Relaxed structures: R-3m NaLuS2(10-14) on I-42d CuGaSe2(110)

3 cells of NaLuS2(10-14) on 2 of CuGaSe2(110), with [20-2-1] along [1-10]; the film is strained by −0.1% and −4.8% in the plane and +1.0% along its normal. The learned potential PET-MAD placed the film on the substrate, for up to three pairs of terminations. DFT then relaxed up to 6 Å on each side of the interface, with the rest of the substrate held and the rest of the film rigid, and the same atoms of each slab alone.

The interface (24 Cu, 24 Ga, 21 Lu, 21 Na, 42 S and 48 Se atoms), relaxed in r2SCAN+rVV10:
180
Lattice="4.6083 6.4309 0 -8.9742 6.4309 0 0 0 56" pbc="T T F"
Se -3.401 2.473 7.173
Se -5.584 8.904 7.173
Se -7.938 5.701 7.515
Se -1.146 5.7 7.515
Cu -1.494 3.41 8.119
Ga -5.898 6.819 8.093
Ga 0.893 6.819 8.093
Cu -3.676 9.841 8.119
Cu -6.474 9.459 9.315
Cu 0.317 9.459 9.315
Se 0.098 2.423 9.528
Se -4.485 5.522 9.523
Se 2.306 5.522 9.523
Ga -2.25 6.434 9.512
Ga 4.541 6.435 9.512
Se -2.085 8.853 9.528
Ga -1.067 3.226 11.483
Se -7.863 5.647 11.503
Se -1.071 5.647 11.503
Cu -5.586 6.423 11.468
Cu 1.205 6.423 11.468
Se -5.537 8.832 11.459
Se 1.254 8.832 11.459
Ga -3.25 9.657 11.483
Se -4.448 5.639 13.446
Se 2.343 5.639 13.446
Cu 0 0 13.462
Se 0.021 2.399 13.477
Ga -4.487 3.215 13.462
Ga 2.304 3.215 13.462
Cu -2.183 6.431 13.462
Se -2.161 8.83 13.477
Cu -1.091 3.215 15.44
Se -1.07 5.615 15.424
Ga -5.579 6.431 15.44
Ga 1.213 6.431 15.44
Cu -3.274 9.646 15.44
Se -3.253 12.045 15.424
Se -3.356 2.424 15.455
Se -5.539 8.855 15.455
Ga 0 0 17.418
Se 0.039 2.424 17.402
Cu -4.487 3.215 17.418
Cu 2.304 3.215 17.418
Se -4.466 5.615 17.433
Se 2.326 5.615 17.433
Ga -2.183 6.431 17.418
Se -2.144 8.855 17.402
Ga -1.091 3.215 19.395
Se -7.843 5.639 19.411
Se -1.052 5.639 19.411
Cu -5.579 6.431 19.395
Cu 1.213 6.431 19.395
Se -5.557 8.83 19.38
Se 1.234 8.83 19.38
Ga -3.274 9.646 19.395
Cu 0 0 21.373
Se 0.021 2.399 21.389
Ga -4.487 3.215 21.373
Ga 2.304 3.215 21.373
Se -4.448 5.639 21.358
Se 2.343 5.639 21.358
Cu -2.183 6.431 21.373
Se -2.161 8.83 21.389
Se -1.07 5.615 23.336
Se -3.253 12.045 23.336
Se -3.356 2.424 23.366
Cu -1.091 3.215 23.351
Ga -5.579 6.431 23.351
Ga 1.213 6.431 23.351
Se -5.539 8.855 23.366
Cu -3.274 9.646 23.351
Se -2.054 8.809 25.233
Se -0.016 2.463 25.337
Cu 2.229 3.276 25.263
Se -4.386 5.528 25.259
Ga 4.553 6.464 25.285
Se 2.269 5.66 25.367
Ga -2.127 6.394 25.393
Cu 0.219 9.552 25.464
Cu -5.593 6.534 26.994
Se -5.525 8.873 27.145
Ga -3.257 9.651 27.125
Se -7.777 5.627 27.155
Ga -1.114 3.24 27.376
Cu 1.207 6.375 27.41
Se -1.093 5.658 27.524
Se 1.232 8.794 27.526
Cu 4.36 6.451 28.769
Se -4.683 5.816 29.045
Se 0.205 2.284 29.2
Ga -4.752 3.498 29.248
Se -2.271 8.868 29.151
Ga -6.499 9.673 29.201
Se 2.326 5.59 29.359
Cu -2.411 6.441 29.517
S -5.599 8.753 31.232
Na 0.328 7.067 31.609
Lu -5.046 6.17 31.738
S -4.565 3.505 31.794
S -2.427 6.595 31.838
Na -2.84 9.395 31.892
Lu 0.831 1.894 31.989
Na 3.208 5.112 32.015
S -7.639 5.73 31.997
S -1.712 1.469 32.14
Lu -1.94 4.072 32.128
S 0.535 4.428 32.154
S -5.046 6.123 34.469
Lu -1.682 1.381 34.747
S 0.933 1.835 34.652
Lu -4.685 3.515 34.714
S -2.122 4.001 34.706
Lu -7.638 5.69 34.672
Na -2.344 6.761 34.697
Na 0.627 4.613 34.824
S 3.356 5.216 34.842
S 0.34 7.386 34.837
Na -5.364 8.889 34.76
S -2.654 9.511 34.791
S -1.668 1.395 37.408
S -4.66 3.538 37.408
S -7.651 5.682 37.408
Na 1.032 2.012 37.512
Na -1.96 4.156 37.512
Lu 3.335 5.228 37.512
Na -4.951 6.299 37.512
Lu 0.344 7.371 37.512
Lu -2.648 9.515 37.512
S 0.739 4.773 37.616
S -2.252 6.917 37.616
S -5.243 9.061 37.616
S 3.337 5.221 40.202
S 0.346 7.365 40.202
S -2.645 9.508 40.202
Na -1.562 1.551 40.305
Na -4.554 3.695 40.305
Lu 0.741 4.767 40.305
Na -7.545 5.839 40.305
Lu -2.25 6.91 40.305
Lu -5.242 9.054 40.305
S 1.137 2.169 40.409
S -1.855 4.312 40.409
S -4.846 6.456 40.409
S 0.743 4.76 42.995
S -2.248 6.904 42.995
S -5.24 9.047 42.995
Lu 1.139 2.162 43.098
Lu -1.853 4.306 43.098
Na 3.443 5.378 43.099
Lu -4.844 6.45 43.098
Na 0.452 7.521 43.099
Na -2.539 9.665 43.099
S -1.457 1.708 43.202
S -4.449 3.852 43.202
S -7.44 5.995 43.202
S 1.137 2.166 45.796
S -1.855 4.31 45.796
S -4.846 6.454 45.796
Lu -1.447 1.719 45.902
Lu -4.438 3.862 45.902
Na 0.833 4.9 45.925
S 3.541 5.519 45.911
Lu -7.43 6.006 45.902
Na -2.158 7.044 45.925
S 0.55 7.663 45.911
Na -5.15 9.188 45.925
S -2.442 9.806 45.911
Lu 3.478 5.433 48.494
Lu 0.487 7.577 48.494
Lu -2.504 9.72 48.494
S -1.509 1.634 48.587
S -4.5 3.777 48.587
S -7.492 5.921 48.587
Na 1.244 2.314 48.714
Na -1.747 4.458 48.714
Na -4.739 6.602 48.714
S 0.96 5.076 48.863
S -2.031 7.22 48.863
S -5.023 9.363 48.863

The strained slab of R-3m NaLuS2(10-14) alone (21 Lu, 21 Na and 42 S atoms), relaxed in r2SCAN+rVV10:
84
Lattice="4.6083 6.4309 0 -8.9742 6.4309 0 0 0 30.24" pbc="T T F"
S 0.5 4.444 6.568
S -2.491 6.587 6.568
S -5.482 8.731 6.568
Na 3.214 5.072 6.688
Na 0.222 7.215 6.689
Na -2.768 9.358 6.69
S -1.63 1.472 6.831
S -4.621 3.615 6.831
S -7.613 5.759 6.83
Lu 0.974 1.946 6.93
Lu -2.017 4.089 6.93
Lu -5.009 6.233 6.93
Lu -1.692 1.384 9.524
S 0.913 1.862 9.506
Lu -4.684 3.528 9.525
S -2.078 4.005 9.506
Na 0.637 4.636 9.493
Lu -7.675 5.672 9.524
S -5.069 6.149 9.506
Na -2.355 6.779 9.492
Na -5.346 8.923 9.49
S 3.33 5.235 9.633
S 0.339 7.379 9.633
S -2.652 9.523 9.633
S -1.683 1.393 12.224
S -4.674 3.536 12.224
S -7.665 5.68 12.224
Na 1.018 2.01 12.328
Na -1.974 4.154 12.328
Lu 3.321 5.225 12.327
Na -4.965 6.297 12.328
Lu 0.33 7.369 12.327
Lu -2.662 9.513 12.327
S 0.725 4.771 12.431
S -2.266 6.915 12.431
S -5.258 9.058 12.431
S 3.323 5.219 15.017
S 0.332 7.363 15.017
S -2.66 9.506 15.017
Na -1.576 1.549 15.121
Na -4.568 3.693 15.121
Lu 0.727 4.764 15.121
Na -7.559 5.836 15.121
Lu -2.264 6.908 15.121
Lu -5.256 9.052 15.121
S 1.123 2.167 15.224
S -1.869 4.31 15.224
S -4.86 6.454 15.224
S 0.729 4.758 17.81
S -2.262 6.902 17.81
S -5.254 9.045 17.81
Lu 1.124 2.16 17.914
Lu -1.867 4.304 17.914
Na 3.429 5.375 17.914
Lu -4.858 6.447 17.914
Na 0.438 7.519 17.914
Na -2.554 9.663 17.914
S -1.471 1.706 18.018
S -4.463 3.849 18.018
S -7.454 5.993 18.018
S 1.122 2.164 20.611
S -1.869 4.308 20.611
S -4.861 6.451 20.611
Lu -1.461 1.716 20.717
Lu -4.453 3.86 20.717
Na 0.819 4.898 20.741
S 3.527 5.517 20.726
Lu -7.444 6.004 20.717
Na -2.172 7.042 20.741
S 0.535 7.661 20.726
Na -5.164 9.185 20.741
S -2.456 9.804 20.726
Lu 3.464 5.431 23.31
Lu 0.473 7.574 23.31
Lu -2.518 9.718 23.31
S -1.523 1.632 23.402
S -4.515 3.775 23.402
S -7.506 5.919 23.402
Na 1.23 2.312 23.529
Na -1.761 4.456 23.529
Na -4.753 6.599 23.529
S 0.946 5.074 23.679
S -2.045 7.217 23.679
S -5.037 9.361 23.679
